Relaxed surfaces of Fe5Ga2B2 (Cmce)

Miller indices refer to the conventional cell with roughly a = 12.8 Å, b = 5.5 Å, c = 5.5 Å. A slab's termination, or an adsorbate's site, needn't be the most stable one. Unless it was free, the lattice is the bulk crystal's, which may come from another functional.

A (100) slab (8 B, 20 Fe and 8 Ga atoms), relaxed in r2SCAN:
36
Lattice="5.4728 0 0 0 5.5376 0 0 0 26.4243" pbc="T T F"
Ga 0 0 7.263
Ga 2.736 2.769 7.263
Fe 1.793 0.958 8.623
Fe 4.529 1.811 8.623
Fe 0.944 3.727 8.623
Fe 3.68 4.579 8.623
Fe 0 0 10.042
B 3.365 0.642 10.023
B 0.629 2.127 10.023
Fe 2.736 2.769 10.042
B 4.844 3.411 10.023
B 2.107 4.896 10.023
Fe 1.757 0.968 11.387
Fe 4.494 1.8 11.387
Fe 0.979 3.737 11.387
Fe 3.716 4.569 11.387
Ga 0 0 12.923
Ga 2.736 2.769 12.923
Ga 2.736 0 13.501
Ga 0 2.769 13.501
Fe 0.979 0.968 15.037
Fe 3.715 1.801 15.037
Fe 1.757 3.737 15.037
Fe 4.494 4.569 15.037
Fe 2.736 0 16.382
B 4.844 0.642 16.402
B 2.107 2.127 16.402
Fe 0 2.769 16.382
B 3.365 3.411 16.402
B 0.629 4.896 16.402
Fe 0.944 0.958 17.801
Fe 3.68 1.811 17.801
Fe 1.793 3.727 17.801
Fe 4.529 4.579 17.801
Ga 2.736 0 19.161
Ga 0 2.769 19.161
